Relaxed structures: amorphous SiO2/HfO2 with an oxide layer of 75% La and 25% Ta

Each slab has the added oxide between SiO2 below and HfO2 above. Learned potentials melted, quenched and relaxed it. DFT then relaxed only its middle, for up to 12 steps.

A slab (Hf24La6O110Si24Ta2), relaxed in r2SCAN:
166
Lattice="10.5 0 0 0 10.5 0 0 0 30" pbc="T T F"
O 4.976 3.59 5.485
O 7.311 4.863 5.536
O 5.118 6.359 5.545
O 6.064 8.851 5.597
O 5.819 0.955 5.686
O 8.28 0.032 5.817
O 8.697 2.614 5.791
O 0.345 1.408 5.863
O 3.318 1.573 5.963
Si 5.746 4.946 6.001
Si 4.845 2.131 6.237
O 3.46 8.271 6.2
Si 6.719 10.214 6.222
Si 8.514 4.124 6.348
O 9.864 5.05 6.294
Si 5.002 7.804 6.275
Si 9.296 1.217 6.367
Si 1.825 1.175 6.541
O 1.703 10.051 6.546
O 1.164 7.209 6.752
Si 2.095 8.552 7.027
Si 0.31 5.913 7.326
O 5.679 4.941 7.634
O 5.481 2.404 7.747
O 1.847 2.175 7.829
O 7.958 3.794 7.845
O 5.318 7.782 7.875
O 6.62 9.999 7.859
O 9.252 0.925 7.996
O 1.253 4.799 8.058
Si 6.4 3.652 8.318
O 9.771 6.56 8.351
O 2.117 8.838 8.625
Si 1.799 3.466 8.807
Si 5.643 9.071 8.808
O 8.858 8.914 9.025
O 4.357 10.012 9.126
Si 9.014 0.039 9.318
O 3.294 3.838 9.302
Si 9.434 7.534 9.612
Si 3.022 9.41 9.834
O 5.981 3.775 9.873
O 7.71 0.615 10.091
O 1.069 2.76 10.146
O 10.291 0.357 10.257
O 6.296 8.911 10.274
Si 4.462 4.088 10.412
O 2.341 0.212 10.499
O 8.292 6.877 10.553
O 0.202 7.824 10.584
Si 1.064 1.164 10.815
O 4.31 5.639 10.854
O 3.365 8.188 10.855
Si 6.743 10.274 11.085
O 5.459 0.644 11.533
O 4.209 3.045 11.632
O 1.876 6.177 11.733
Si 3.456 6.755 11.681
O 7.552 4.963 12.083
Si 8.305 6.374 12.089
Si 0.659 7.267 12.052
O 7.672 9.816 12.308
O 1.093 1.452 12.387
Si 5.051 1.91 12.484
O 9.924 6.211 12.483
La 0.728 3.808 12.623
O 6.493 2.586 12.915
O 9.15 3.165 13.083
Si 7.662 3.721 13.149
O 1.102 8.344 13.116
O 3.981 6.895 13.165
O 7.661 7.36 13.207
Si 7.497 8.949 13.656
O 4.259 1.516 13.81
La 1.943 10.34 14.269
O 1.953 4.302 14.378
O 6.096 9.229 14.352
O 7.247 4.298 14.589
O 8.67 9.34 14.677
La 3.326 6.577 15.282
O 3.455 9.024 15.532
La 5.727 2.664 15.616
O 1.869 1.652 15.795
Ta 2.244 3.468 16.106
O 3.984 4.194 16.061
O 9.732 7.145 16.11
O 0.353 9.934 16.078
La 7.502 6.004 16.176
O 5.335 7.112 16.2
Hf 5.331 9.15 16.187
Ta 9.318 8.846 16.436
O 5.896 0.607 16.739
O 0.941 4.579 16.788
O 7.415 8.526 17.038
O 6.78 4.025 17.12
La 1.074 0.762 18.049
O 2.401 2.893 18.147
O 9.928 9.072 18.408
O 4.928 9.3 18.435
O 2.206 9.243 18.528
O 4.974 2.585 18.636
O 10.261 2.727 18.616
O 2.348 6.134 18.564
O 7.559 6.117 18.576
Hf 6.037 0.775 18.773
O 10.285 6.059 18.762
Hf 1.006 4.374 18.853
O 5.134 6.011 18.86
Hf 6.29 4.264 19.016
O 7.484 2.063 19.144
Hf 1.116 7.663 19.076
Hf 6.372 7.794 19.081
O 7.292 9.823 19.389
O 2.515 0.825 20.027
Hf 3.565 2.558 20.095
Hf 3.56 9.498 20.099
Hf 9.066 2.6 20.186
Hf 3.647 5.995 20.198
Hf 8.892 5.991 20.194
Hf 8.995 9.397 20.239
O 2.451 4.264 20.342
O 7.783 4.284 20.362
O 7.771 7.687 20.518
O 4.983 0.687 20.56
O 9.915 0.712 20.552
O 2.48 7.743 20.562
O 5.01 7.849 20.64
O 4.957 4.21 20.683
O 10.281 4.3 20.668
O 10.301 7.79 20.682
O 3.814 2.507 22.32
O 9.065 2.502 22.319
O 3.816 5.999 22.315
O 9.063 6.004 22.315
O 3.814 9.516 22.312
O 9.062 9.515 22.311
O 1.089 2.505 22.518
O 6.339 2.501 22.509
O 1.086 6.002 22.512
O 6.338 5.997 22.516
O 1.087 9.506 22.509
O 6.336 9.501 22.512
Hf 5.22 0.752 22.801
Hf 10.471 0.755 22.803
Hf 5.221 4.248 22.806
Hf 10.473 4.251 22.807
Hf 5.226 7.75 22.802
Hf 10.474 7.754 22.799
Hf 2.557 2.503 23.906
Hf 7.804 2.499 23.901
Hf 2.559 6.002 23.898
Hf 7.809 5.998 23.9
Hf 2.558 9.506 23.896
Hf 7.809 9.503 23.898
O 1.405 0.752 24.33
O 3.847 0.755 24.274
O 6.653 0.752 24.327
O 9.096 0.751 24.276
O 6.657 4.247 24.331
O 1.408 4.256 24.333
O 3.849 4.253 24.278
O 9.096 4.253 24.275
O 6.662 7.75 24.327
O 1.412 7.754 24.321
O 3.85 7.755 24.268
O 9.101 7.756 24.268

A slab (Hf24La6O110Si24Ta2), relaxed in r2SCAN:
166
Lattice="10.5 0 0 0 10.5 0 0 0 30" pbc="T T F"
O 4.485 0.013 5.013
O 4.401 7.62 5.076
O 4.502 2.638 5.56
Si 3.951 9.093 5.612
O 2.312 8.982 5.653
O 3.802 5.15 5.755
Si 5.057 1.201 6.01
O 6.688 1.162 6.175
O 2.048 3.235 6.388
Si 3.596 3.694 6.404
Si 4.222 6.594 6.356
O 0.42 6.954 6.79
Si 1.615 8.083 6.862
O 10.227 4.294 7.013
O 8.996 0.065 7.062
O 5.656 6.439 7.099
O 4.698 9.013 7.076
O 8.428 6.353 7.288
O 2.917 7.122 7.271
Si 7.608 0.792 7.491
O 4.47 0.941 7.527
Si 0.862 3.185 7.488
Si 9.959 5.845 7.529
O 0.477 1.61 7.671
O 0.916 9.347 7.663
Si 10.395 0.1 7.924
O 4.059 3.789 7.951
Si 6.963 6.134 7.991
Si 5.059 10.08 8.224
O 6.933 4.547 8.282
O 8.03 2.126 8.363
O 6.671 10.283 8.39
O 1.39 3.783 8.914
O 10.421 6.263 9.018
Si 3.006 3.454 9.235
Si 7.82 3.525 9.186
O 6.729 6.841 9.417
O 10.106 10.457 9.5
O 9.291 4.141 9.613
O 4.452 9.584 9.632
O 2.915 1.9 9.721
O 8.305 8.653 10.069
Si 9.971 5.476 10.322
O 7.061 3.424 10.638
O 3.434 4.258 10.568
O 2.731 7.667 10.583
Si 7.578 7.359 10.688
Si 9.276 9.776 10.701
Si 3.491 9.099 10.854
O 2.221 10.13 10.877
Si 2.365 1.239 11.108
O 8.745 6.225 11.089
O 8.402 0.534 11.273
O 0.753 5.812 11.334
O 0.898 1.644 11.711
Si 2.003 6.852 11.791
O 9.995 9.113 11.964
O 6.804 7.494 12.059
Si 7.624 3.475 12.157
O 9.242 3.636 12.164
Si 3.25 4.382 12.174
O 3.4 1.399 12.315
O 4.228 9.133 12.299
O 3.267 5.986 12.434
O 7.189 2.049 12.841
O 1.833 3.897 12.782
Si 8.195 0.729 12.854
O 4.48 3.748 12.984
O 1.487 7.742 12.992
Ta 0.28 2.895 13.2
O 6.89 4.563 13.156
La 9.594 6.874 13.537
La 1.101 10.038 13.455
O 7.356 10.077 13.574
La 5.076 0.738 13.67
O 9.558 1.144 13.669
La 5.321 7.513 13.774
Si 5.574 4.202 14.092
O 1.232 1.926 14.633
O 9.861 3.667 14.636
O 10.122 8.73 14.879
O 5.721 2.858 14.975
O 5.08 5.407 15.014
O 0.544 6.183 15.016
O 7.668 7.119 15.174
O 5.458 9.279 15.283
O 2.249 9.441 15.419
O 3.845 0.973 15.683
O 7.695 1.479 15.705
La 8.093 9.414 15.787
Hf 9.713 2.186 16.035
O 3.466 7.339 15.999
Hf 1.337 7.648 15.966
Si 6.794 2.752 16.239
O 7.538 4.21 16.221
Hf 2.322 2.132 16.356
Hf 3.968 9.608 16.582
O 3.423 3.692 16.805
O 0.323 0.734 16.894
Hf 7.595 6.114 16.904
Hf 3.937 5.655 16.983
O 0.655 3.404 17.051
O 5.726 6.488 17.524
O 0.347 8.488 17.537
O 6 2.685 17.635
O 1.879 6.049 17.615
O 8.72 2.356 17.718
O 9.524 5.882 17.721
O 7.956 8.035 17.805
O 2.63 1.119 18.066
O 5.237 10.462 18.051
O 2.795 8.935 18.229
Ta 0.485 4.692 18.449
Hf 1.061 10.263 18.605
Hf 4.454 1.722 18.842
Hf 9.626 7.725 18.906
Hf 7.757 3.168 19.145
O 3.919 5.946 19.119
O 7.173 5.158 19.157
Hf 2.391 7.362 19.411
O 9.431 9.751 19.483
O 9.609 4.039 19.639
La 7.131 10.233 19.641
O 1.526 3.743 19.835
O 0.577 6.28 19.75
Hf 5.788 6.396 19.805
O 6.283 1.932 19.907
O 0.984 8.665 20.079
O 4.246 3.282 20.196
O 8.706 1.776 20.298
O 1.057 0.791 20.36
O 6.572 8.121 20.475
O 3.912 0.753 20.601
O 9.12 7.473 20.889
Hf 10.41 2.373 21.032
O 3.447 7.655 21.077
Hf 2.817 3.985 21.47
Hf 10.227 9.405 21.64
Hf 10.323 5.917 21.747
O 6.196 5.981 21.738
Hf 5.485 2.297 21.754
O 6.37 0.271 21.85
O 1.825 5.641 21.995
Hf 2.729 0.55 22.23
O 9.919 3.975 22.276
Hf 7.591 7.593 22.312
O 9.877 0.807 22.373
O 1.976 2.478 22.402
O 4.611 4.102 22.504
O 1.443 9.605 22.534
O 7.398 2.682 22.568
O 0.357 7.516 22.782
Hf 2.448 7.674 22.785
O 8.533 9.273 22.929
O 8.655 6.015 23.018
O 4.445 1.293 23.054
Hf 8.167 0.931 23.488
Hf 5.252 5.815 23.527
O 3.565 9.407 23.486
Hf 5.485 9.858 23.467
O 6.05 7.886 23.638
Hf 8.291 4.058 23.703
O 3.498 6.547 24.03
O 6.637 4.817 24.502
O 8.889 2.402 24.607
O 6.725 0.239 24.658

A slab (Hf24La6O110Si24Ta2), relaxed in r2SCAN:
166
Lattice="10.5 0 0 0 10.5 0 0 0 30" pbc="T T F"
O 0.985 2.749 5.379
O 1.237 5.369 5.505
O 4.037 5.784 5.577
O 2.299 7.861 5.731
O 2.121 0.061 5.753
O 10.129 0.573 5.753
O 9.185 4.072 5.961
Si 1.067 1.28 6.088
O 7.373 2.01 6.141
Si 0.334 4.105 6.076
O 6.572 4.59 6.064
Si 2.515 6.272 6.053
O 6.233 7.219 6.124
O 8.583 8.67 6.058
Si 5.492 5.781 6.39
Si 7.741 3.559 6.592
Si 1.964 9.177 6.628
O 6.373 9.893 6.598
Si 9.562 9.841 6.666
Si 7.108 8.425 6.757
Si 7.122 0.737 7.156
O 0.416 9.106 7.178
O 8.574 0.166 7.683
O 1.441 1.63 7.657
O 0.587 4.054 7.677
O 2.531 6.176 7.671
O 5.068 5.57 7.951
O 2.905 9.26 7.954
O 7.752 3.458 8.248
O 3.155 3.699 8.221
O 7.347 8.009 8.316
O 6.284 1.317 8.412
Si 1.657 3.068 8.393
Si 3.575 5.255 8.505
Si 7 2.495 9.328
Si 2.716 9.498 9.546
O 1.167 2.795 9.904
Si 7.713 8.253 9.873
O 2.527 0.556 9.976
O 3.454 5.58 10.07
O 1.415 8.693 10.092
O 5.791 3.279 10.153
O 9.254 8.618 10.182
O 10.475 0.41 10.281
O 4.104 9.033 10.261
O 6.73 9.439 10.386
O 7.983 2.105 10.53
Si 1.256 1.35 10.635
O 7.471 6.867 10.714
Si 0.068 9.354 10.77
O 4.978 0.928 10.924
Si 5.293 9.849 10.993
Si 4.846 2.499 11.25
O 3.408 3.219 11.235
Si 2.936 4.781 11.379
O 1.394 4.933 11.715
O 1.358 1.445 12.243
Si 7.652 6.476 12.279
La 7.706 3.267 12.398
O 0.283 9.343 12.377
O 5.347 9.466 12.567
O 5.425 2.734 12.74
O 3.681 5.454 12.677
O 6.344 5.496 12.652
O 8.874 5.505 12.673
O 7.454 7.839 13.142
Si 4.99 5.767 13.557
Hf 1.165 0.112 13.741
Si 6.075 8.545 13.661
La 0.736 5.284 13.771
O 5.043 7.33 14.023
O 7.407 2.249 14.46
O 2.847 0.623 14.694
O 1.962 3.384 14.808
O 10.472 1.338 14.917
O 4.949 4.92 14.912
O 6.431 9.426 14.94
La 4.413 2.501 14.958
O 1.147 9.009 15.024
O 2.209 6.557 15.344
Si 0.786 2.666 15.634
O 9.964 3.67 15.585
O 10.171 6.708 15.566
Si 1.01 7.595 15.803
Hf 8.524 1.852 15.894
O 7.69 0.328 16.825
O 4.77 8.518 16.849
La 4 6.199 16.88
Ta 6.574 9.247 16.876
La 2.858 10.076 16.905
O 4.588 1.202 17.017
La 8.795 5.407 17.022
O 1.147 2.138 17.096
O 7.76 7.862 17.091
O 4.65 3.766 17.209
O 7.847 3.137 17.253
O 1.329 8.051 17.315
Ta 4.416 2.493 18.511
O 9.892 3.791 18.802
O 6.744 6.162 18.771
O 2.81 1.149 18.907
O 2.752 3.567 18.937
O 2.609 6.227 18.858
O 9.719 6.403 18.911
O 6.451 9.331 18.882
O 9.765 1.208 19.015
O 9.808 8.864 19.063
O 6.225 1.751 19.151
Hf 1.026 2.503 19.183
Hf 8.193 2.502 19.165
O 2.87 8.982 19.195
Hf 1.179 7.781 19.347
Hf 8.054 7.818 19.336
O 4.868 3.885 20.037
O 7.961 4.006 20.447
Hf 2.891 5.04 20.41
Hf 6.425 0.114 20.477
Hf 9.85 5.092 20.486
Hf 6.254 5.279 20.487
Hf 9.793 10.275 20.515
Hf 2.68 10.411 20.534
O 1.049 3.939 20.692
O 8.002 9.236 20.821
O 1.06 1.224 20.893
O 8.07 1.251 20.939
O 1.036 6.44 20.944
O 1.01 9.191 20.864
O 4.544 0.711 20.967
O 4.541 6.303 21.006
O 8.088 6.523 20.987
O 2.798 5.246 22.634
O 6.307 5.251 22.63
O 9.805 5.25 22.637
O 2.8 10.494 22.633
O 6.309 10.498 22.63
O 9.81 10.497 22.626
O 2.803 2.518 22.832
O 6.306 2.522 22.823
O 9.804 2.525 22.824
O 2.813 7.771 22.829
O 6.312 7.774 22.821
O 9.815 7.772 22.829
Hf 1.052 1.404 23.116
Hf 4.555 1.407 23.118
Hf 8.057 1.406 23.111
Hf 1.062 6.655 23.123
Hf 4.562 6.657 23.116
Hf 8.062 6.657 23.117
Hf 2.804 3.989 24.218
Hf 6.307 3.991 24.212
Hf 9.804 3.99 24.218
Hf 2.813 9.24 24.218
Hf 6.314 9.239 24.213
Hf 9.815 9.243 24.213
O 1.056 0.029 24.587
O 4.558 0.031 24.586
O 8.066 0.031 24.581
O 1.05 2.838 24.644
O 4.558 2.842 24.643
O 8.053 2.84 24.64
O 1.056 5.279 24.595
O 4.554 5.281 24.584
O 8.053 5.283 24.59
O 1.066 8.087 24.65
O 4.568 8.09 24.644
O 8.061 8.09 24.642

A slab (Hf24La6O110Si24Ta2), relaxed in r2SCAN:
166
Lattice="10.5 0 0 0 10.5 0 0 0 30" pbc="T T F"
O 5.09 1.649 5.449
O 3.092 10.142 5.432
O 2.459 2.173 5.465
O 7.808 2.2 5.714
O 2.63 7.328 5.739
Si 3.602 1.123 5.935
O 10.441 2.784 6.029
O 6.095 4.151 5.976
O 2.141 4.635 6.123
O 9.418 0.23 6.193
Si 6.279 2.517 6.166
O 0.182 6.115 6.185
Si 3.26 8.761 6.282
Si 1.507 3.139 6.362
Si 9.194 1.832 6.491
Si 1.749 6.162 6.515
O 4.846 8.746 6.506
O 8.343 5.433 6.622
O 9.32 8.074 6.749
O 6.265 6.781 6.921
Si 6.777 5.261 6.966
O 7.219 9.412 7.044
Si 9.443 6.507 7.121
Si 8.832 9.543 7.145
Si 6.088 8.315 7.412
O 3.617 1.126 7.565
O 6.202 2.205 7.765
O 2.619 8.9 7.76
O 1.699 2.822 7.956
O 8.988 1.961 8.116
O 1.749 6.509 8.122
O 6.53 4.688 8.466
Si 3.077 2.262 8.592
O 9.324 9.931 8.644
O 4.138 3.494 8.693
Si 5.746 3.326 8.843
O 9.465 6.393 8.752
Si 2.61 7.685 8.834
O 5.972 8.357 9.044
O 3.969 6.852 9.148
Si 8.292 1.988 9.654
O 6.825 2.674 9.94
O 2.892 1.548 10.026
O 1.835 8.221 10.125
Si 8.97 6.749 10.238
Si 5.011 7.726 10.153
Si 8.935 9.699 10.172
O 8.257 8.221 10.338
O 8.069 0.526 10.417
O 9.384 2.734 10.576
O 8.002 5.59 10.786
O 4.362 8.917 11.05
O 1.041 4.274 11.081
O 10.285 9.607 11.082
O 5.765 6.824 11.219
O 10.298 6.922 11.176
Si 0.706 8.299 11.268
O 5.633 4.248 11.403
Si 2.582 1.65 11.603
Si 0.043 3.139 11.628
Si 6.627 5.539 11.652
O 1.011 1.801 11.936
O 3.321 2.964 12.22
O 3.193 0.355 12.423
Si 4.318 9.616 12.536
Si 4.619 3.875 12.657
O 1.408 8.096 12.678
La 1.565 5.52 12.805
O 9.928 3.733 13.021
O 5.764 10.209 12.988
O 4 5.312 13.104
O 6.98 5.524 13.213
O 3.775 8.618 13.698
O 5.322 2.985 13.798
O 8.317 0.941 13.971
La 7.842 3.471 14.171
O 0.141 9.917 14.386
Hf 1.846 8.883 14.543
Ta 6.823 10.116 14.646
O 2.167 4.363 14.777
La 5.321 6.476 14.829
O 6.757 8.317 14.839
Si 9.576 0.471 14.985
La 3.249 2.093 15.167
O 1.527 7.039 15.253
O 10.342 1.696 15.713
O 2.685 10.325 15.668
O 5.607 0.278 15.8
O 6.319 4.625 15.76
O 8.526 10.143 15.977
Ta 1.856 5.383 16.303
O 8.3 3.11 16.538
O 10.491 5.167 16.61
O 3.631 6.191 16.614
O 4.528 2.55 17.039
O 1.867 3.257 16.985
Hf 10.215 3.16 17.229
Hf 6.441 3.469 17.324
La 4.066 10.018 17.687
O 5.241 8.023 18.18
O 6.899 1.581 18.352
La 8.728 10.435 18.352
O 4.81 4.716 18.527
O 2.216 5.168 18.45
O 2.523 8.207 18.469
Hf 3.322 3.214 18.575
O 7.306 4.843 18.558
O 7.951 8.068 18.64
O 2.714 1.248 18.684
O 10.313 1.792 18.703
Hf 3.865 6.631 18.712
O 9.982 4.458 19.044
Hf 8.743 6.239 18.998
O 0.139 9.872 19.558
O 5.213 10.078 19.797
O 10.46 6.851 19.88
Hf 1.248 1.111 20.001
Hf 6.346 8.353 19.957
O 4.849 2.846 20.079
Hf 1.031 5.043 20.122
Hf 1.362 8.387 20.087
Hf 6.213 1.336 20.202
Hf 6.109 4.665 20.223
O 5.198 6.6 20.292
O 2 3.166 20.364
O 7.619 10.125 20.546
O 7.705 6.367 20.635
O 2.465 6.559 20.583
O 7.398 3.078 20.695
O 2.402 10.037 20.686
O 1.173 1.318 22.247
O 1.168 4.814 22.247
O 1.17 8.316 22.248
O 6.422 1.313 22.258
O 6.418 4.808 22.26
O 6.419 8.304 22.26
O 3.702 1.313 22.442
O 3.698 4.817 22.445
O 3.7 8.316 22.444
O 8.95 1.311 22.452
O 8.945 4.808 22.46
O 8.948 8.31 22.455
Hf 2.584 3.064 22.726
Hf 7.833 3.058 22.747
Hf 2.583 6.565 22.728
Hf 7.833 6.559 22.747
Hf 2.585 10.065 22.728
Hf 7.837 10.06 22.742
Hf 5.168 1.311 23.839
Hf 10.426 1.312 23.837
Hf 5.167 4.812 23.841
Hf 10.425 4.809 23.839
Hf 5.167 8.312 23.841
Hf 10.424 8.311 23.838
O 1.221 3.064 24.204
O 6.463 3.058 24.219
O 1.22 6.562 24.205
O 6.464 6.557 24.219
O 1.219 10.067 24.203
O 6.463 10.061 24.21
O 4.021 3.064 24.255
O 9.278 3.058 24.272
O 4.021 6.566 24.26
O 9.279 6.562 24.268
O 4.02 10.063 24.263
O 9.277 10.063 24.269

A slab (Hf24La6O110Si24Ta2), relaxed in r2SCAN:
166
Lattice="10.5 0 0 0 10.5 0 0 0 30" pbc="T T F"
O 4.387 8.602 5.429
O 2.157 7.042 5.569
O 7.006 9.18 5.594
O 1.742 9.541 5.647
O 4.971 0.527 5.839
O 9.665 8.575 5.857
Si 2.89 8.423 6.005
Si 5.517 9.542 6.146
O 10.315 5.756 6.249
O 5.868 2.868 6.284
O 2.182 4.626 6.309
O 10.125 0.453 6.377
O 7.888 6.806 6.353
Si 8.16 8.385 6.428
O 8.047 4.34 6.453
Si 1.388 6 6.546
Si 0.329 9.527 6.467
O 3.144 2.26 6.592
Si 4.702 1.822 6.75
O 0.4 2.81 6.767
Si 8.85 5.644 6.918
Si 1.938 3.24 7.072
Si 7.188 3.207 7.175
Si 9.874 1.693 7.349
O 8.286 2.009 7.331
O 3.113 8.473 7.622
O 5.635 9.435 7.759
O 8.072 8.752 8.022
O 0.643 9.047 8.005
O 1.496 6.551 8.078
O 4.987 1.571 8.343
O 8.966 5.626 8.541
Si 1.843 8.073 8.546
O 6.578 3.609 8.645
O 1.97 3.516 8.656
O 10.328 1.296 8.833
Si 6.776 9.222 8.886
Si 5.428 2.74 9.403
O 6.325 7.861 9.573
O 2.484 8.135 10.037
Si 2.445 2.885 10.065
O 4.039 3.243 10.068
Si 8.951 5.992 10.101
O 6.951 10.291 10.08
O 1.914 1.358 10.271
O 9.42 7.528 10.309
Si 0.301 0.929 10.367
O 6.234 2.128 10.648
O 0.124 9.822 10.626
O 7.418 5.758 10.661
O 4.624 6.361 10.668
Si 6.176 6.827 10.76
O 10.056 5.096 10.881
Si 5.981 0.608 11.076
Si 3.244 7.165 11.136
O 4.451 0.095 11.322
O 1.709 3.606 11.327
O 2.134 6.029 11.297
Si 10.049 8.54 11.419
O 10.05 1.602 11.622
Si 0.96 5.033 11.685
O 6.418 7.628 12.146
O 8.675 8.992 12.299
O 0.512 7.887 12.48
O 3.71 7.874 12.511
O 6.22 0.701 12.721
Si 4.498 0.583 12.935
O 3.712 1.918 13.184
Si 7.593 8.062 13.155
O 0.76 4.946 13.279
La 8.636 0.738 13.366
La 1.718 2.823 13.832
O 8.304 6.773 13.856
O 4.11 10.037 14.11
O 6.939 9.033 14.232
Ta 4.412 7.95 14.346
O 5.628 6.53 14.554
La 0.434 6.967 14.63
O 10.405 1.557 14.772
O 2.828 7.507 15.03
O 9.833 9.473 15.094
O 8.781 4.568 15.344
Ta 7.344 5.719 15.315
O 7.649 1.034 15.426
O 2.83 3.729 15.56
Si 0.063 0.245 15.771
O 6.266 4.169 15.756
O 1.701 0.177 16.003
O 4.932 8.855 16.156
Hf 3.671 10.372 16.316
La 7.416 9.512 16.458
O 4.604 1.58 16.567
Hf 4.418 3.802 16.618
La 8.136 2.736 16.778
O 0.649 6.603 16.844
O 7.814 6.829 16.753
O 9.885 0.651 17.202
O 4.57 5.651 17.317
La 1.219 1.824 18.232
O 6.271 0.111 18.309
O 3.221 0.292 18.325
O 6.159 3.033 18.339
O 9.93 3.271 18.291
O 3.36 3.124 18.403
O 2.917 8.259 18.439
O 9.804 8.437 18.486
Hf 1.111 7.134 18.597
O 6.418 7.885 18.715
Hf 4.868 1.465 18.808
Hf 4.477 6.907 18.796
Hf 8.35 6.987 18.819
O 7.849 5.126 19.264
O 2.535 5.848 19.277
O 10.152 6.025 19.531
O 1.087 0.232 19.934
Hf 9.771 4.13 20.024
O 8.202 0.033 20.13
Hf 6.444 3.994 20.096
Hf 3.119 4.194 20.12
O 4.922 5.362 20.086
Hf 2.913 9.545 20.072
Hf 6.456 9.487 20.075
Hf 9.907 9.604 20.16
O 4.721 0.151 20.375
O 1.216 3.284 20.4
O 1.207 8.239 20.549
O 4.719 2.795 20.571
O 8.172 2.99 20.636
O 8.198 8.01 20.585
O 4.55 8.14 20.559
O 2.934 4.079 22.228
O 6.436 4.076 22.227
O 9.933 4.079 22.226
O 2.941 9.325 22.223
O 6.435 9.328 22.225
O 9.942 9.33 22.222
O 2.937 1.551 22.413
O 6.432 1.55 22.418
O 9.934 1.553 22.42
O 2.935 6.8 22.424
O 6.439 6.798 22.415
O 9.931 6.802 22.421
Hf 1.185 2.668 22.706
Hf 4.684 2.67 22.708
Hf 8.183 2.668 22.709
Hf 1.184 7.916 22.706
Hf 4.688 7.916 22.707
Hf 8.184 7.918 22.706
Hf 2.937 0.08 23.805
Hf 6.434 0.083 23.809
Hf 9.936 0.081 23.807
Hf 2.932 5.33 23.813
Hf 6.435 5.332 23.81
Hf 9.93 5.33 23.812
O 1.189 1.226 24.23
O 4.682 1.231 24.236
O 8.183 1.231 24.235
O 1.182 4.035 24.182
O 4.681 4.038 24.183
O 8.182 4.038 24.182
O 1.178 6.477 24.236
O 4.687 6.479 24.234
O 8.181 6.482 24.241
O 1.189 9.285 24.177
O 4.688 9.287 24.18
O 8.189 9.291 24.174
